Relaxed structures from a DFT study of these cases:
- Mo(C6H6)2 adsorbed on a full inhibitor layer of acetylacetone (enol) (bound by Hacac + OH* → C5H7O2* + H2O; 3.6 per nm²) on amorphous Al2O3 with 7.2 OH per nm²
- the reaction [C5H7O2]* + Mo(C6H6)2 → [C5H7O2]Mo(C6H6)* + C6H6 at a full inhibitor layer of acetylacetone (enol) (bound by Hacac + OH* → C5H7O2* + H2O; 3.6 per nm²) on amorphous Al2O3 with 7.2 OH per nm²
- the reaction Mo(C6H6)2 → Mo(C6H6)* + C6H6 at a full inhibitor layer of acetylacetone (enol) (bound by Hacac + OH* → C5H7O2* + H2O; 3.6 per nm²) on amorphous Al2O3 with 7.2 OH per nm²
- Mo(C6H6)2 adsorbed on a full inhibitor layer of acetylacetone (enol) (bound by Hacac + OH* → C5H7O2* + H2O; 3.6 per nm²), less one molecule per cell, on amorphous Al2O3 with 7.2 OH per nm²
- the reaction [C5H7O2]* + Mo(C6H6)2 → [C5H7O2]Mo(C6H6)* + C6H6 at a full inhibitor layer of acetylacetone (enol) (bound by Hacac + OH* → C5H7O2* + H2O; 3.6 per nm²), less one molecule per cell, on amorphous Al2O3 with 7.2 OH per nm²
- the reaction Mo(C6H6)2 → Mo(C6H6)* + C6H6 at a full inhibitor layer of acetylacetone (enol) (bound by Hacac + OH* → C5H7O2* + H2O; 3.6 per nm²), less one molecule per cell, on amorphous Al2O3 with 7.2 OH per nm²

They can include metastable forms and reference structures, such as a clean host or a free molecule. Learned potentials proposed many of the starting structures, and made any amorphous part.

A slab (Al36C27H44MoO64), relaxed in r2SCAN+rVV10 with the first 52 atoms held:
172
Lattice="10.3634 0 0 -0.0736 10.699 0 0 0 32.5" pbc="T T F"
H 0.559 4.656 6
H 9.607 0.713 6.199
H 5.632 10.403 6.731
O 0.467 5.129 6.829
O 9.748 10.666 6.761
H 9.216 6.821 7.071
O 5.081 10.394 7.52
H 5.85 3.325 7.611
H 1.074 0.032 7.696
O 8.667 6.339 7.703
O 9.895 2.857 7.856
O 7.309 9.059 7.923
O 7.394 1.112 8.008
O 5.21 2.731 8.013
O 2.407 3.369 8.13
Al 9.449 4.684 8.081
Al 1.776 5.05 8.104
O 2.843 6.349 8.106
Al 8.641 10.293 8.097
O 1.708 0.529 8.281
Al 1.059 2.227 8.485
Al 5.694 1.061 8.626
O 7.882 4.029 8.639
O 9.609 8.793 8.656
Al 8.473 2.212 8.85
Al 5.698 9.097 8.78
Al 8.071 7.672 8.858
O 3.776 9.044 9.201
Al 3.864 3.176 9.336
O 0.419 4.942 9.326
O 9.387 0.712 9.424
Al 3.141 7.388 9.432
O 4.031 1.361 9.509
O 6.329 7.542 9.528
Al 2.936 10.63 9.5
O 5.972 10.427 9.972
Al 6.879 4.149 10.114
O 0.801 2.328 10.245
O 5.134 4.168 10.174
Al 10.305 8.272 10.16
O 1.593 7.613 10.329
O 9.011 7.104 10.36
O 7.605 2.534 10.503
O 2.728 4.054 10.619
Al 0.226 0.58 10.739
O 4.096 6.629 10.674
Al 0.954 4.024 10.781
O 1.936 10.629 10.955
O 7.274 5.504 11.122
Al 5.875 6.843 11.183
O 9.971 9.604 11.252
Al 4.009 4.947 11.604
Al 5.9 10.117 11.641
Al 8.884 5.951 11.722
O 10.026 4.575 11.919
Al 8.03 1.828 12.084
Al 2.002 7.264 12.069
O 9.717 1.268 12.223
O 6.424 8.445 12.194
O 2.494 5.648 12.55
O 4.394 10.483 12.508
O 6.842 0.616 12.562
O 5.229 5.983 12.616
O 0.266 7.401 12.617
O 4.558 3.529 12.721
Al 2.547 10.395 12.688
Al 10.098 9.106 12.893
O 2.716 8.539 13.069
O 7.734 3.162 13.191
O 2.356 1.369 13.38
O 8.617 5.921 13.594
O 0.835 10.229 13.577
Al 6.059 3.289 13.74
Al 0.328 1.204 13.762
Al 3.534 2.565 13.806
Al 9.584 4.312 13.784
Al 7.122 8.45 13.876
Al 5.392 0.208 14.019
O 0.369 2.962 14.031
O 8.876 8.531 14.01
Al 2.306 5.32 14.276
Al 5.171 6.11 14.318
Al 10.014 6.993 14.39
O 5.095 1.881 14.476
H 1.214 3.247 14.487
O 0.592 5.49 14.507
O 6.71 9.968 14.708
O 2.736 3.745 14.796
O 6.533 7.115 14.834
O 6.047 4.654 14.85
O 3.518 6.552 14.865
Al 2.886 8.306 14.936
O 4 9.885 14.952
O 9.359 1.042 15.059
O 0.997 8.08 15.144
Al 7.571 5.567 15.333
O 8.734 4.139 15.446
H 0.604 8.841 15.598
Al 7.991 0.025 15.791
H 4.136 9.877 15.915
O 7.381 1.72 16.117
Al 9.052 2.548 16.127
O 9.106 6.647 16.076
O 0.509 2.506 16.635
O 9.248 9.777 16.696
H 6.695 1.911 16.758
O 3.095 8.433 16.752
H 0.972 5.256 16.857
H 3.001 3.118 16.953
H 1.28 6.968 17.043
O 6.807 5.711 17.069
H 3.569 7.663 17.073
C 9.592 6.305 17.247
H 2.851 1.417 17.321
O 6.741 10.22 17.274
C 0.691 6.142 17.438
C 2.605 2.418 17.695
C 1.119 2.561 17.749
H 1.062 8.904 17.797
O 8.669 2.741 17.994
C 9.418 9.684 17.967
C 7.371 5.868 18.185
C 8.754 6.049 18.318
H 0.919 10.567 18.284
C 0.468 9.577 18.419
H 0.921 5.966 18.488
C 7.047 9.937 18.47
H 3.069 2.567 18.669
C 8.369 9.729 18.887
C 0.45 2.715 18.97
C 9.423 2.77 19.023
H 5.101 9.266 19.008
H 9.204 5.923 19.294
H 5.709 6.59 19.265
H 5.958 4.864 19.425
C 6.478 5.824 19.387
C 5.904 9.867 19.441
H 0.561 9.309 19.468
H 5.568 0.174 19.576
H 2.589 7.729 19.576
H 1.019 2.746 19.888
H 8.584 9.555 19.933
H 2.548 0.505 20.175
C 8.72 2.829 20.346
H 8.011 3.658 20.347
H 7.016 5.995 20.319
H 6.198 9.47 20.412
H 8.139 1.91 20.47
H 0.282 7.382 20.481
C 2.444 7.519 20.631
H 0.198 0.287 20.987
C 1.137 7.329 21.146
H 4.556 7.63 21.127
C 2.353 0.337 21.228
H 9.413 2.93 21.18
C 3.555 7.464 21.509
C 1.02 0.201 21.689
H 4.451 0.333 21.795
C 3.43 0.234 22.144
Mo 2.117 9.036 22.306
C 0.94 7.092 22.528
H 10.3 6.968 22.919
C 3.361 7.223 22.892
C 0.689 10.65 23.059
C 2.052 7.038 23.403
H 10.033 10.536 23.407
C 3.1 10.691 23.517
H 4.212 7.202 23.563
C 1.767 10.545 23.974
H 3.924 10.607 24.215
H 1.903 6.873 24.464
H 1.572 10.352 25.022

A slab (Al36C15H32O64), relaxed in r2SCAN+rVV10 with the first 52 atoms held:
147
Lattice="10.3634 0 0 -0.0736 10.699 0 0 0 30" pbc="T T F"
H 0.559 4.656 6
H 9.607 0.713 6.199
H 5.632 10.403 6.731
O 0.467 5.129 6.829
O 9.748 10.666 6.761
H 9.216 6.821 7.071
O 5.081 10.394 7.52
H 5.85 3.325 7.611
H 1.074 0.032 7.696
O 8.667 6.339 7.703
O 9.895 2.857 7.856
O 7.309 9.059 7.923
O 7.394 1.112 8.008
O 5.21 2.731 8.013
O 2.407 3.369 8.13
Al 9.449 4.684 8.081
Al 1.776 5.05 8.104
O 2.843 6.349 8.106
Al 8.641 10.293 8.097
O 1.708 0.529 8.281
Al 1.059 2.227 8.485
Al 5.694 1.061 8.626
O 7.882 4.029 8.639
O 9.609 8.793 8.656
Al 8.473 2.212 8.85
Al 5.698 9.097 8.78
Al 8.071 7.672 8.858
O 3.776 9.044 9.201
Al 3.864 3.176 9.336
O 0.419 4.942 9.326
O 9.387 0.712 9.424
Al 3.141 7.388 9.432
O 4.031 1.361 9.509
O 6.329 7.542 9.528
Al 2.936 10.63 9.5
O 5.972 10.427 9.972
Al 6.879 4.149 10.114
O 0.801 2.328 10.245
O 5.134 4.168 10.174
Al 10.305 8.272 10.16
O 1.593 7.613 10.329
O 9.011 7.104 10.36
O 7.605 2.534 10.503
O 2.728 4.054 10.619
Al 0.226 0.58 10.739
O 4.096 6.629 10.674
Al 0.954 4.024 10.781
O 1.936 10.629 10.955
O 7.274 5.504 11.122
Al 5.875 6.843 11.183
O 9.971 9.604 11.252
Al 4.009 4.947 11.604
Al 5.901 10.114 11.639
Al 8.884 5.951 11.721
O 10.026 4.574 11.917
Al 8.028 1.829 12.084
Al 2.003 7.264 12.069
O 9.714 1.264 12.225
O 6.43 8.445 12.194
O 4.393 10.483 12.499
O 6.836 0.621 12.557
O 2.497 5.649 12.553
O 5.228 5.988 12.619
O 0.268 7.4 12.615
O 4.556 3.533 12.722
Al 2.548 10.396 12.686
Al 10.098 9.104 12.894
O 2.718 8.54 13.068
O 7.733 3.163 13.189
O 2.355 1.367 13.381
O 8.617 5.922 13.592
O 0.837 10.225 13.578
Al 6.058 3.289 13.741
Al 0.322 1.195 13.766
Al 3.531 2.566 13.805
Al 9.587 4.314 13.779
Al 7.128 8.45 13.878
Al 5.395 0.212 14.006
O 0.362 2.955 14.032
O 8.883 8.525 14.018
Al 2.308 5.319 14.28
Al 5.171 6.114 14.323
Al 10.015 6.99 14.388
O 5.091 1.881 14.471
H 1.207 3.241 14.487
O 0.592 5.486 14.5
O 6.717 9.972 14.694
O 2.733 3.743 14.799
O 6.048 4.655 14.85
O 6.538 7.116 14.84
O 3.517 6.556 14.874
Al 2.896 8.314 14.933
O 4.017 9.883 14.942
O 9.358 1.02 15.073
O 1.002 8.067 15.141
Al 7.573 5.565 15.331
O 8.742 4.143 15.441
H 0.632 8.82 15.623
Al 7.951 0.056 15.808
H 4.173 9.88 15.901
O 7.366 1.767 16.066
Al 9.058 2.548 16.108
O 9.117 6.636 16.086
O 0.516 2.507 16.609
H 6.666 1.972 16.688
O 3.083 8.498 16.741
O 9.134 9.83 16.825
H 3.033 2.79 16.946
H 0.988 5.162 16.873
H 1.286 6.891 16.967
O 6.822 5.689 17.076
H 2.734 1.076 17.183
C 9.614 6.242 17.236
H 3.318 7.666 17.154
O 6.58 10.322 17.212
C 0.716 6.078 17.41
C 2.582 2.066 17.631
C 1.114 2.324 17.713
H 0.826 8.843 17.918
O 8.684 2.691 17.977
C 9.131 9.479 18.062
C 7.405 5.776 18.188
C 8.792 5.94 18.306
C 6.732 9.809 18.359
H 0.963 5.959 18.464
H 3.062 2.088 18.608
H 4.712 9.199 18.584
C 0.109 9.196 18.66
C 7.984 9.412 18.848
C 0.441 2.342 18.944
C 9.426 2.533 19.003
H 0.5 10.146 19.044
C 5.492 9.672 19.189
H 9.255 5.776 19.269
H 5.772 6.445 19.349
H 6.016 4.706 19.392
C 6.537 5.666 19.404
H 5.124 10.671 19.441
H 0.044 8.497 19.493
H 0.998 2.196 19.858
H 8.066 9.035 19.858
H 5.662 9.113 20.108
C 8.714 2.536 20.322
H 7.098 5.775 20.33
H 8.037 1.678 20.355
H 8.098 3.434 20.398
H 9.398 2.486 21.166
